Relaxed structures: Pm-3m RuAl(110) on Imma SiB3(010)

4 cells of RuAl(110) on 1 of SiB3(010), with [001] along [001]; the film is strained by +4.1% and −0.9% in the plane and −1.2% along its normal. The learned potential PET-MAD placed the film on the substrate, for up to three pairs of terminations. DFT then relaxed up to 6 Å on each side of the interface, with the rest of the substrate held and the rest of the film rigid, and the same atoms of each slab alone.

The interface (24 Al, 96 B, 24 Ru and 32 Si atoms), relaxed in r2SCAN+rVV10:
176
Lattice="6.1996 0 0 0 8.3524 0 0 0 50.4" pbc="T T F"
Si 6.019 2.188 7.092
Si 3.727 2.213 7.496
Si 3.08 4.143 8.445
Si 6.197 0.407 8.487
B 3.143 0.926 8.98
B 6.157 3.218 8.975
B 6.153 4.951 9.144
B 3.129 7.538 9.111
B 1.695 0.028 9.45
B 1.396 4.169 9.456
B 4.74 4.168 9.558
B 4.545 8.35 9.556
B 2.136 1.465 10.399
B 0.97 2.712 10.397
B 0.944 5.649 10.368
B 5.238 5.648 10.432
B 2.117 6.888 10.357
B 4.059 6.876 10.424
B 4.071 1.456 10.461
B 5.23 2.706 10.477
B 1.428 4.192 11.274
B 1.664 8.346 11.268
B 4.812 4.184 11.363
B 4.476 8.328 11.357
B 3.067 0.897 11.822
B 0.03 3.274 11.822
B 0.025 5.107 11.823
B 3.06 7.417 11.812
Si 3.115 4.177 12.354
Si 6.176 8.349 12.35
Si 2.706 1.936 13.537
Si 0.394 2.24 13.537
Si 0.394 6.112 13.537
Si 2.706 6.417 13.537
Si 6.184 0 14.733
Si 3.116 4.176 14.733
B 3.084 0.926 15.258
B 0.016 3.25 15.258
B 0.016 5.103 15.258
B 3.084 7.426 15.258
B 4.488 0 15.738
B 4.812 4.176 15.738
B 1.681 0 15.803
B 1.419 4.176 15.803
B 2.137 1.463 16.692
B 4.062 1.463 16.652
B 0.963 2.713 16.692
B 5.237 2.713 16.652
B 0.963 5.639 16.692
B 5.237 5.639 16.652
B 2.137 6.89 16.692
B 4.062 6.89 16.652
B 4.519 0 17.541
B 4.781 4.176 17.541
B 1.712 0 17.606
B 1.388 4.176 17.606
B 3.116 0.926 18.086
B 6.184 3.25 18.086
B 6.184 5.103 18.086
B 3.116 7.426 18.086
Si 0.016 0 18.612
Si 3.084 4.176 18.612
Si 3.494 1.936 19.808
Si 5.806 2.24 19.808
Si 5.806 6.112 19.808
Si 3.494 6.417 19.808
Si 0.016 0 21.004
Si 3.084 4.176 21.004
B 3.116 0.926 21.529
B 6.184 3.25 21.529
B 6.184 5.103 21.529
B 3.116 7.426 21.529
B 1.712 0 22.009
B 1.388 4.176 22.009
B 4.519 0 22.074
B 4.781 4.176 22.074
B 2.137 1.463 22.923
B 0.963 2.713 22.923
B 0.963 5.639 22.923
B 2.137 6.89 22.923
B 4.062 1.463 22.963
B 5.237 2.713 22.963
B 5.237 5.639 22.963
B 4.062 6.89 22.963
B 1.681 0 23.812
B 1.419 4.176 23.812
B 4.488 0 23.877
B 4.812 4.176 23.877
B 3.084 0.926 24.357
B 0.016 3.25 24.357
B 0.016 5.103 24.357
B 3.084 7.426 24.357
Si 6.184 0 24.883
Si 3.116 4.176 24.883
Si 2.706 1.936 26.079
Si 0.394 2.24 26.079
Si 0.394 6.112 26.079
Si 2.706 6.417 26.079
Si 6.178 0 27.279
Si 3.106 4.174 27.28
B 3.075 0.913 27.794
B 6.196 3.258 27.793
B 0.017 5.125 27.799
B 3.098 7.4 27.798
B 4.489 0.003 28.308
B 1.411 4.167 28.346
B 4.805 4.186 28.289
B 1.683 8.34 28.327
B 2.138 1.484 29.215
B 4.016 1.496 29.192
B 0.916 2.675 29.213
B 5.24 2.686 29.193
B 5.263 5.604 29.211
B 2.162 6.923 29.231
B 0.952 5.591 29.293
B 4.051 6.932 29.272
B 1.694 0.071 30.103
B 4.525 0.11 30.08
B 1.42 4.059 30.106
B 4.789 4.101 30.078
B 0.036 4.96 30.736
B 3.145 7.561 30.732
B 3.11 1.056 30.764
B 0.001 3.114 30.764
Si 6.139 0.409 31.183
Si 3.046 3.755 31.183
Si 4.393 5.842 31.195
Si 1.296 6.675 31.199
Ru 6.154 2.046 32.812
Ru 3.057 2.12 32.812
Ru 2.901 6.271 32.757
Ru 5.997 6.251 32.755
Al 4.494 0.074 33.203
Al 1.393 4.093 33.201
Al 1.506 0.122 33.26
Al 4.607 4.046 33.259
Al 1.452 2.092 35.087
Al 4.552 2.075 35.087
Ru 2.984 4.211 35.122
Ru 6.1 4.195 35.144
Ru 3 8.324 35.144
Ru 6.084 8.309 35.123
Al 1.438 6.264 35.17
Al 4.539 6.256 35.171
Al 1.43 0.005 37.218
Al 4.554 0.004 37.225
Ru 2.994 2.08 37.184
Ru 6.093 2.087 37.185
Al 1.454 4.163 37.225
Al 4.53 4.162 37.218
Ru 6.091 6.25 37.238
Ru 2.991 6.269 37.238
Al 1.442 2.084 39.276
Al 4.542 2.084 39.276
Ru 2.992 4.172 39.291
Ru 6.092 4.172 39.291
Al 1.442 6.26 39.276
Al 4.542 6.26 39.276
Ru 2.992 8.348 39.291
Ru 6.092 8.348 39.291
Ru 2.993 2.081 41.329
Ru 6.093 2.081 41.329
Ru 2.993 6.257 41.329
Ru 6.093 6.257 41.329
Al 1.443 4.17 41.374
Al 4.543 4.17 41.374
Al 1.443 8.346 41.374
Al 4.543 8.346 41.374
Al 1.444 2.083 43.365
Al 4.544 2.083 43.365
Ru 2.994 4.172 43.408
Ru 6.094 4.172 43.408
Al 1.444 6.26 43.365
Al 4.544 6.26 43.365
Ru 2.994 8.348 43.408
Ru 6.094 8.348 43.408

The slab of Imma SiB3(010) alone (96 B and 32 Si atoms), relaxed in r2SCAN+rVV10:
128
Lattice="6.1996 0 0 0 8.3524 0 0 0 38.4" pbc="T T F"
Si 6.019 2.188 6.741
Si 3.727 2.213 7.146
Si 6.197 0.407 8.136
Si 3.08 4.143 8.095
B 3.143 0.926 8.629
B 6.157 3.218 8.624
B 6.153 4.951 8.793
B 3.129 7.538 8.761
B 1.695 0.028 9.099
B 1.396 4.169 9.105
B 4.74 4.168 9.207
B 4.545 8.35 9.205
B 2.136 1.465 10.049
B 0.97 2.712 10.047
B 0.944 5.649 10.017
B 2.117 6.888 10.006
B 4.071 1.456 10.11
B 5.23 2.706 10.126
B 5.238 5.648 10.082
B 4.059 6.876 10.073
B 1.428 4.192 10.923
B 1.664 8.346 10.917
B 4.812 4.184 11.012
B 4.476 8.328 11.007
B 3.067 0.897 11.471
B 0.03 3.274 11.471
B 0.025 5.107 11.473
B 3.06 7.417 11.461
Si 3.115 4.177 12.003
Si 6.176 8.349 11.999
Si 2.706 1.936 13.186
Si 0.394 2.24 13.186
Si 0.394 6.112 13.186
Si 2.706 6.417 13.186
Si 6.184 0 14.382
Si 3.116 4.176 14.382
B 3.084 0.926 14.907
B 0.016 3.25 14.907
B 0.016 5.103 14.907
B 3.084 7.426 14.907
B 4.488 0 15.387
B 4.812 4.176 15.387
B 1.681 0 15.453
B 1.419 4.176 15.453
B 2.137 1.463 16.341
B 4.062 1.463 16.302
B 0.963 2.713 16.341
B 5.237 2.713 16.302
B 0.963 5.639 16.341
B 5.237 5.639 16.302
B 2.137 6.89 16.341
B 4.062 6.89 16.302
B 4.519 0 17.191
B 4.781 4.176 17.191
B 1.712 0 17.256
B 1.388 4.176 17.256
B 3.116 0.926 17.736
B 6.184 3.25 17.736
B 6.184 5.103 17.736
B 3.116 7.426 17.736
Si 0.016 0 18.261
Si 3.084 4.176 18.261
Si 3.494 1.936 19.457
Si 5.806 2.24 19.457
Si 5.806 6.112 19.457
Si 3.494 6.417 19.457
Si 0.016 0 20.653
Si 3.084 4.176 20.653
B 3.116 0.926 21.178
B 6.184 3.25 21.178
B 6.184 5.103 21.178
B 3.116 7.426 21.178
B 1.712 0 21.659
B 4.519 0 21.724
B 1.388 4.176 21.659
B 4.781 4.176 21.724
B 2.137 1.463 22.573
B 4.062 1.463 22.613
B 0.963 2.713 22.573
B 5.237 2.713 22.613
B 0.963 5.639 22.573
B 5.237 5.639 22.613
B 2.137 6.89 22.573
B 4.062 6.89 22.613
B 1.681 0 23.462
B 4.488 0 23.527
B 1.419 4.176 23.462
B 4.812 4.176 23.527
B 3.084 0.926 24.007
B 0.016 3.25 24.007
B 0.016 5.103 24.007
B 3.084 7.426 24.007
Si 6.184 0 24.532
Si 3.116 4.176 24.532
Si 2.706 1.936 25.728
Si 0.394 2.24 25.728
Si 0.394 6.112 25.728
Si 2.706 6.417 25.728
Si 3.107 4.265 26.931
Si 6.166 8.259 26.93
B 3.093 0.796 27.359
B 0.02 3.378 27.359
B 0.021 5.205 27.539
B 3.091 7.319 27.54
B 4.808 4.244 27.912
B 1.421 4.264 28.018
B 1.675 8.287 27.954
B 4.489 8.257 27.974
B 5.237 2.681 28.639
B 2.135 1.493 28.665
B 4.079 1.452 28.653
B 0.98 2.722 28.678
B 5.217 5.594 29.015
B 2.11 6.933 29.034
B 0.943 5.614 29.109
B 4.037 6.907 29.088
B 1.663 0.205 29.717
B 4.758 3.972 29.688
B 4.52 0.178 29.802
B 1.416 3.99 29.834
B 3.116 1.207 30.128
B 0.001 2.969 30.129
B 6.148 4.793 30.405
B 3.059 7.731 30.403
Si 6.176 0.904 30.744
Si 3.087 3.272 30.749
Si 4.432 5.045 31.539
Si 1.342 7.507 31.568

The strained slab of Pm-3m RuAl(110) alone (24 Al and 24 Ru atoms), relaxed in r2SCAN+rVV10:
48
Lattice="6.1996 0 0 0 8.3524 0 0 0 24" pbc="T T F"
Ru 2.979 2.083 6.833
Ru 6.079 2.083 6.834
Ru 2.979 6.259 6.834
Ru 6.078 6.259 6.833
Al 1.429 4.171 6.856
Al 4.529 4.171 6.856
Al 1.429 8.347 6.856
Al 4.529 8.347 6.856
Al 1.429 2.082 8.878
Al 4.528 2.082 8.878
Ru 2.978 4.17 8.911
Ru 6.078 4.17 8.911
Al 1.428 6.258 8.878
Al 4.529 6.258 8.878
Ru 2.978 8.346 8.911
Ru 6.078 8.346 8.911
Ru 2.979 2.083 10.962
Ru 6.078 2.083 10.962
Al 1.428 4.172 10.966
Al 4.528 4.172 10.966
Ru 2.978 6.26 10.962
Ru 6.078 6.26 10.962
Al 1.429 8.348 10.966
Al 4.528 8.348 10.966
Al 1.428 2.084 13.027
Al 4.528 2.084 13.027
Ru 2.978 4.173 13.042
Ru 6.078 4.173 13.042
Al 1.428 6.261 13.027
Al 4.528 6.261 13.027
Ru 2.978 8.349 13.042
Ru 6.078 8.349 13.042
Ru 2.979 2.082 15.081
Ru 6.079 2.082 15.081
Al 1.429 4.17 15.126
Al 4.529 4.17 15.126
Ru 2.979 6.258 15.081
Ru 6.079 6.258 15.081
Al 1.429 8.346 15.126
Al 4.529 8.346 15.126
Al 1.43 2.084 17.116
Al 4.53 2.084 17.116
Al 1.43 6.26 17.116
Al 4.53 6.26 17.116
Ru 2.98 4.172 17.16
Ru 6.08 4.172 17.16
Ru 2.98 8.348 17.16
Ru 6.08 8.348 17.16
